Relaxed surfaces of GeSiCo6 (I41/amd)

Miller indices refer to the conventional cell with roughly a = 5.6 Å, c = 11.2 Å. A slab's termination, or an adsorbate's site, needn't be the most stable one. Unless it was free, the lattice is the bulk crystal's, which may come from another functional.

A (110) slab with O added as an adsorbate (36 Co, 6 Ge, 1 O and 6 Si atoms, net moment 55.8 μB), relaxed in r2SCAN with the first 24 atoms held:
49
Lattice="6.856 0 0 -2.2714 6.4688 0 0 0 23.9743" pbc="T T F"
Ge 2.292 3.234 5.584
Si 0 0 5.794
Co 2.272 0.784 5.814
Co 4.568 1.624 5.823
Co 0.017 4.845 5.823
Co 2.313 5.685 5.814
Co -0.039 2.427 5.863
Co 4.623 4.042 5.863
Co 1.158 1.617 7.715
Co 3.426 4.852 7.715
Ge 3.428 0 7.774
Co 5.739 0.825 7.769
Co 3.415 2.471 7.788
Si -1.136 3.234 7.781
Co 1.17 3.998 7.788
Co -1.155 5.644 7.769
Ge 0 0 9.746
Co 4.575 1.616 9.746
Co 0.018 2.444 9.724
Si 2.292 3.234 9.746
Co 4.567 4.025 9.724
Co 0.009 4.852 9.746
Co 2.3 0.826 9.768
Co 2.285 5.642 9.768
Si 3.429 0 11.72
Co 5.703 0.792 11.743
Co 1.153 1.612 11.73
Co 3.422 2.405 11.721
Ge -1.136 3.237 11.696
Co 1.164 4.061 11.703
Co 3.425 4.863 11.722
Co -1.111 5.68 11.76
Si -0.002 0.02 13.712
Co 2.303 0.778 13.681
Co -0.026 2.424 13.686
Ge 2.273 3.237 13.707
Co 4.595 4.062 13.669
Co 2.293 5.697 13.69
Co 4.588 1.613 13.765
Co 0.024 4.846 13.767
Co 3.449 2.449 15.633
Co 3.455 4.849 15.643
Co -1.17 5.658 15.604
Co 5.779 0.818 15.656
Co 1.268 1.527 15.72
Si 5.624 3.305 15.686
Co 1.14 4.005 15.697
Ge 3.424 0.006 15.865
O -0.116 2.511 16.695

A (110) slab with O added as an adsorbate (36 Co, 6 Ge, 1 O and 6 Si atoms, net moment 56.7 μB), relaxed in r2SCAN with the first 24 atoms held:
49
Lattice="6.856 0 0 -2.2714 6.4688 0 0 0 23.9743" pbc="T T F"
Ge 2.292 3.234 5.584
Si 0 0 5.794
Co 2.272 0.784 5.814
Co 4.568 1.624 5.823
Co 0.017 4.845 5.823
Co 2.313 5.685 5.814
Co -0.039 2.427 5.863
Co 4.623 4.042 5.863
Co 1.158 1.617 7.715
Co 3.426 4.852 7.715
Ge 3.428 0 7.774
Co 5.739 0.825 7.769
Co 3.415 2.471 7.788
Si -1.136 3.234 7.781
Co 1.17 3.998 7.788
Co -1.155 5.644 7.769
Ge 0 0 9.746
Co 4.575 1.616 9.746
Co 0.018 2.444 9.724
Si 2.292 3.234 9.746
Co 4.567 4.025 9.724
Co 0.009 4.852 9.746
Co 2.3 0.826 9.768
Co 2.285 5.642 9.768
Co 1.153 1.607 11.73
Co 3.417 2.406 11.702
Ge 5.72 3.22 11.713
Co 1.163 4.06 11.7
Co 3.434 4.86 11.708
Si 1.146 6.464 11.714
Co 5.703 0.783 11.769
Co -1.122 5.677 11.769
Co 2.279 0.781 13.71
Co 4.551 1.592 13.73
Co 0.003 2.386 13.72
Ge 2.276 3.221 13.681
Co 4.555 4.044 13.688
Co 0.001 4.832 13.728
Co 2.282 5.66 13.675
Si 4.581 6.459 13.732
Co 5.708 0.803 15.605
Si 5.662 3.211 15.611
Co -1.163 5.615 15.606
Co 3.448 2.402 15.71
Co 1.067 3.967 15.717
Co 3.454 4.882 15.705
Co 1.093 1.536 15.846
Ge 1.153 6.392 15.818
O 2.023 2.833 16.854

A (110) slab with O added as an adsorbate (36 Co, 6 Ge, 1 O and 6 Si atoms, net moment 56.6 μB), relaxed in r2SCAN with the first 24 atoms held:
49
Lattice="6.856 0 0 -2.2714 6.4688 0 0 0 23.9743" pbc="T T F"
Ge 2.292 3.234 5.584
Si 0 0 5.794
Co 2.272 0.784 5.814
Co 4.568 1.624 5.823
Co 0.017 4.845 5.823
Co 2.313 5.685 5.814
Co -0.039 2.427 5.863
Co 4.623 4.042 5.863
Co 1.158 1.617 7.715
Co 3.426 4.852 7.715
Ge 3.428 0 7.774
Co 5.739 0.825 7.769
Co 3.415 2.471 7.788
Si -1.136 3.234 7.781
Co 1.17 3.998 7.788
Co -1.155 5.644 7.769
Ge 0 0 9.746
Co 4.575 1.616 9.746
Co 0.018 2.444 9.724
Si 2.292 3.234 9.746
Co 4.567 4.025 9.724
Co 0.009 4.852 9.746
Co 2.3 0.826 9.768
Co 2.285 5.642 9.768
Co 5.702 0.797 11.741
Co 1.151 1.615 11.74
Co 3.419 2.409 11.72
Ge 5.712 3.245 11.719
Co 1.167 4.06 11.717
Co 3.43 4.865 11.704
Co -1.112 5.684 11.742
Si 1.168 6.464 11.719
Si 6.851 0 13.661
Co 2.283 0.769 13.723
Co 4.562 1.627 13.74
Co -0.006 2.389 13.73
Ge 2.291 3.239 13.716
Co 4.584 4.1 13.692
Co 0.022 4.861 13.734
Co 2.315 5.711 13.682
Si -1.157 3.298 15.611
Co 1.115 4.064 15.644
Co -1.171 5.666 15.647
Co 5.79 0.848 15.651
Co 3.487 2.452 15.656
Co 3.404 4.822 15.7
Ge 3.508 0.003 15.83
Co 1.219 1.702 15.805
O 0.305 0.397 16.838

A (110) slab (36 Co, 6 Ge and 6 Si atoms, net moment 56.6 μB), relaxed in r2SCAN with the first 24 atoms held:
48
Lattice="6.856 0 0 -2.2714 6.4688 0 0 0 23.9743" pbc="T T F"
Ge 2.292 3.234 5.584
Si 0 0 5.794
Co 2.272 0.784 5.814
Co 4.568 1.624 5.823
Co 0.017 4.845 5.823
Co 2.313 5.685 5.814
Co -0.039 2.427 5.863
Co 4.623 4.042 5.863
Co 1.158 1.617 7.715
Co 3.426 4.852 7.715
Ge 3.428 0 7.774
Co 5.739 0.825 7.769
Co 3.415 2.471 7.788
Si -1.136 3.234 7.781
Co 1.17 3.998 7.788
Co -1.155 5.644 7.769
Ge 0 0 9.746
Co 4.575 1.616 9.746
Co 0.018 2.444 9.724
Si 2.292 3.234 9.746
Co 4.567 4.025 9.724
Co 0.009 4.852 9.746
Co 2.3 0.826 9.768
Co 2.285 5.642 9.768
Si 3.428 0 11.698
Co 1.152 1.608 11.726
Co 3.418 2.408 11.717
Ge -1.135 3.235 11.7
Co 1.167 4.062 11.718
Co 3.434 4.861 11.725
Co 5.7 0.79 11.756
Co -1.115 5.679 11.757
Si 0.001 0.001 13.716
Co 2.309 0.766 13.675
Co -0.015 2.412 13.691
Ge 2.294 3.234 13.717
Co 4.601 4.059 13.691
Co 2.278 5.704 13.673
Co 4.569 1.617 13.768
Co 0.018 4.852 13.769
Co 5.761 0.81 15.623
Co 1.155 1.611 15.649
Co 3.43 4.859 15.648
Co -1.175 5.662 15.622
Co 3.452 2.45 15.67
Si -1.136 3.236 15.674
Co 1.134 4.018 15.67
Ge 3.428 0 15.886
